Relaxed structures: P63mc ZnO(10-10) on R-3c Ga2O3(10-11)

3 cells of ZnO(10-10) on 2 of Ga2O3(10-11), with [0001] along [1-210]; the film is strained by −3.1% and −4.2% in the plane and +4.2% along its normal. The learned potential PET-MAD placed the film on the substrate, for up to three pairs of terminations. DFT then relaxed up to 6 Å on each side of the interface, with the rest of the substrate held and the rest of the film rigid, and the same atoms of each slab alone.

The interface (36 Ga, 102 O and 48 Zn atoms), relaxed in r2SCAN+rVV10:
186
Lattice="4.9855 0 0 0 9.3991 0 0 0 56" pbc="T T F"
O 1.039 4.528 7.483
O 3.531 9.228 7.483
Ga 2.547 3.928 8.226
Ga 0.054 8.627 8.226
O 3.785 2.564 8.334
O 1.293 7.264 8.334
Ga 2.792 0.969 8.69
Ga 0.299 5.668 8.69
O 0.962 0.725 8.973
O 3.454 5.424 8.973
O 1.707 3.15 9.789
O 4.2 7.849 9.789
Ga 0.027 2.318 9.888
Ga 2.52 7.018 9.888
O 3.581 0.952 10.453
O 1.088 5.652 10.453
Ga 2.489 4.293 11.036
Ga 4.981 8.993 11.036
O 4.247 3.575 11.228
O 1.755 8.275 11.228
O 0.776 1.322 11.695
O 3.269 6.022 11.695
Ga 2.5 0.604 12.051
Ga 0.008 5.304 12.051
O 1.485 3.942 12.571
O 3.978 8.642 12.571
Ga 0 2.582 12.945
Ga 2.493 7.282 12.945
O 3.249 1.837 13.321
O 0.756 6.537 13.321
O 4.229 4.328 13.76
O 1.736 9.028 13.76
Ga 2.493 3.583 14.135
Ga 0 8.283 14.135
O 0.98 2.238 14.568
O 3.473 6.938 14.568
Ga 2.493 0.894 15
Ga 0 5.593 15
O 4.229 0.149 15.376
O 1.736 4.848 15.376
O 3.249 2.64 15.815
O 0.756 7.339 15.815
Ga 0 1.895 16.19
Ga 2.493 6.594 16.19
O 1.513 0.55 16.623
O 4.005 5.249 16.623
Ga 2.493 3.905 17.055
Ga 0 8.604 17.055
O 0.756 3.159 17.431
O 3.249 7.859 17.431
O 4.229 0.951 17.87
O 1.736 5.65 17.87
Ga 2.493 0.206 18.245
Ga 0 4.905 18.245
O 3.473 3.561 18.678
O 0.98 8.26 18.678
Ga 0 2.216 19.11
Ga 2.493 6.915 19.11
O 1.736 1.471 19.486
O 4.229 6.17 19.486
O 0.756 3.962 19.925
O 3.249 8.661 19.925
Ga 2.506 3.22 20.338
Ga 4.978 7.934 20.282
O 4.004 1.888 20.748
O 1.48 6.564 20.684
Ga 2.458 0.54 21.128
Ga 0.01 5.203 21.176
O 0.714 9.212 21.504
O 3.327 4.427 21.618
O 1.735 2.264 22.043
O 4.19 6.899 21.98
Ga 2.44 6.284 22.274
Ga 4.984 1.481 22.395
O 3.408 0.11 22.7
O 1.173 4.899 22.751
Ga 4.849 8.177 23.235
Ga 2.668 3.45 23.316
O 1.6 7.51 23.419
O 4.197 2.515 23.763
O 0.558 0.425 24.129
Ga 2.343 9.078 24.193
O 3.737 5.05 24.258
Ga 0.534 4.762 24.498
O 3.797 7.896 24.793
O 1.597 3.325 24.901
Ga 4.423 1.441 25.381
Ga 3.22 6.319 25.453
O 2.675 0.834 25.607
O 1.416 6.032 25.564
O 4.552 2.881 26.789
Zn 1.613 3.029 26.812
Zn 1.726 0.106 27.132
O 4.785 0.137 27.086
O 4.129 6.168 27.11
Zn 1.135 6.23 27.42
Zn 3.861 4.422 27.97
Zn 4 7.967 27.965
O 1.889 4.557 28.079
O 2.013 7.836 28.099
Zn 4.1 1.575 28.211
O 2.145 1.704 28.203
O 4.458 4.617 29.852
O 4.506 7.773 29.885
Zn 1.54 1.538 30.012
Zn 1.452 4.613 29.959
Zn 1.495 7.796 29.982
O 4.569 1.518 30.062
Zn 3.977 6.196 30.941
O 2.031 3.114 31.038
Zn 3.986 3.112 31.007
O 2 6.198 30.988
O 2.042 9.344 31.016
Zn 4.005 9.305 30.991
Zn 1.487 3.07 32.873
O 4.506 3.074 32.863
Zn 1.487 6.203 32.873
O 4.506 6.207 32.863
Zn 1.487 9.336 32.873
O 4.506 9.34 32.863
O 2.015 1.506 33.914
Zn 3.981 1.505 33.905
O 2.015 4.639 33.914
Zn 3.981 4.638 33.905
O 2.015 7.772 33.914
Zn 3.981 7.771 33.905
Zn 1.487 1.503 35.791
O 4.506 1.508 35.781
Zn 1.487 4.636 35.791
O 4.506 4.641 35.781
Zn 1.487 7.769 35.791
O 4.506 7.774 35.781
O 2.015 3.072 36.832
Zn 3.981 3.071 36.823
O 2.015 6.205 36.832
Zn 3.981 6.204 36.823
O 2.015 9.338 36.832
Zn 3.981 9.337 36.823
Zn 1.487 3.07 38.709
O 4.506 3.074 38.699
Zn 1.487 6.203 38.709
O 4.506 6.207 38.699
Zn 1.487 9.336 38.709
O 4.506 9.34 38.699
Zn 3.981 1.505 39.741
Zn 3.981 4.638 39.741
Zn 3.981 7.771 39.741
O 2.015 1.506 39.75
O 2.015 4.639 39.75
O 2.015 7.772 39.75
Zn 1.487 1.503 41.627
O 4.506 1.508 41.617
Zn 1.487 4.636 41.627
O 4.506 4.641 41.617
Zn 1.487 7.769 41.627
O 4.506 7.774 41.617
O 2.015 3.072 42.668
Zn 3.981 3.071 42.659
O 2.015 6.205 42.668
Zn 3.981 6.204 42.659
O 2.015 9.338 42.668
Zn 3.981 9.337 42.659
O 4.524 3.076 44.518
O 4.524 6.209 44.518
O 4.524 9.342 44.518
Zn 1.507 3.073 44.559
Zn 1.507 6.206 44.559
Zn 1.507 9.339 44.559
Zn 3.97 1.509 45.518
Zn 3.97 4.642 45.518
Zn 3.97 7.775 45.518
O 2.016 1.508 45.602
O 2.016 4.641 45.602
O 2.016 7.774 45.602
O 4.526 1.513 47.408
O 4.526 4.646 47.408
O 4.526 7.779 47.408
Zn 1.485 1.511 47.548
Zn 1.485 4.645 47.548
Zn 1.485 7.777 47.548
Zn 3.787 3.08 48.186
Zn 3.787 6.213 48.186
Zn 3.787 9.346 48.186
O 1.98 3.078 48.517
O 1.98 6.211 48.517
O 1.98 9.344 48.517

The strained slab of P63mc ZnO(10-10) alone (48 O and 48 Zn atoms), relaxed in r2SCAN+rVV10:
96
Lattice="4.9855 0 0 0 9.3991 0 0 0 34.56" pbc="T T F"
O 4.47 3.077 6.528
O 4.471 6.211 6.529
O 4.471 9.344 6.528
Zn 1.292 3.079 6.861
Zn 1.292 6.212 6.861
Zn 1.293 9.345 6.861
Zn 3.975 1.511 7.499
Zn 3.976 4.644 7.499
Zn 3.975 7.777 7.498
O 2.031 1.512 7.639
O 2.03 4.646 7.639
O 2.03 7.779 7.639
O 4.506 1.507 9.444
O 4.506 4.64 9.444
O 4.505 7.773 9.443
Zn 1.474 1.508 9.529
Zn 1.474 4.641 9.529
Zn 1.474 7.774 9.529
O 2.028 3.075 10.529
Zn 3.997 3.073 10.487
O 2.028 6.208 10.529
Zn 3.997 6.206 10.487
O 2.028 9.341 10.528
Zn 3.997 9.339 10.487
Zn 1.487 3.07 12.388
O 4.506 3.074 12.378
Zn 1.487 6.203 12.388
O 4.506 6.207 12.378
Zn 1.487 9.336 12.388
O 4.506 9.34 12.378
O 2.015 1.506 13.429
Zn 3.981 1.505 13.42
O 2.015 4.639 13.429
Zn 3.981 4.638 13.42
O 2.015 7.772 13.429
Zn 3.981 7.771 13.42
Zn 1.487 1.503 15.306
O 4.506 1.508 15.296
Zn 1.487 4.636 15.306
O 4.506 4.641 15.296
Zn 1.487 7.769 15.306
O 4.506 7.774 15.296
O 2.015 3.072 16.347
Zn 3.981 3.071 16.338
O 2.015 6.205 16.347
Zn 3.981 6.204 16.338
O 2.015 9.338 16.347
Zn 3.981 9.337 16.338
Zn 1.487 3.07 18.224
O 4.506 3.074 18.214
Zn 1.487 6.203 18.224
O 4.506 6.207 18.214
Zn 1.487 9.336 18.224
O 4.506 9.34 18.214
O 2.015 1.506 19.265
Zn 3.981 1.505 19.256
O 2.015 4.639 19.265
Zn 3.981 4.638 19.256
O 2.015 7.772 19.265
Zn 3.981 7.771 19.256
Zn 1.487 1.503 21.142
O 4.506 1.508 21.131
Zn 1.487 4.636 21.142
O 4.506 4.641 21.131
Zn 1.487 7.769 21.142
O 4.506 7.774 21.131
O 2.015 3.072 22.183
Zn 3.981 3.071 22.174
O 2.015 6.205 22.183
Zn 3.981 6.204 22.174
O 2.015 9.338 22.183
Zn 3.981 9.337 22.174
O 4.524 3.076 24.033
O 4.524 6.209 24.033
O 4.524 9.342 24.033
Zn 1.507 3.073 24.074
Zn 1.507 6.206 24.074
Zn 1.507 9.339 24.074
Zn 3.97 1.509 25.033
Zn 3.97 4.642 25.033
Zn 3.97 7.775 25.033
O 2.016 1.508 25.117
O 2.016 4.641 25.117
O 2.016 7.774 25.117
O 4.526 1.513 26.923
O 4.526 4.646 26.923
O 4.526 7.779 26.923
Zn 1.485 1.511 27.062
Zn 1.485 4.645 27.062
Zn 1.485 7.777 27.062
Zn 3.787 3.08 27.701
Zn 3.787 6.213 27.701
Zn 3.787 9.346 27.701
O 1.98 3.078 28.032
O 1.98 6.211 28.032
O 1.98 9.344 28.032
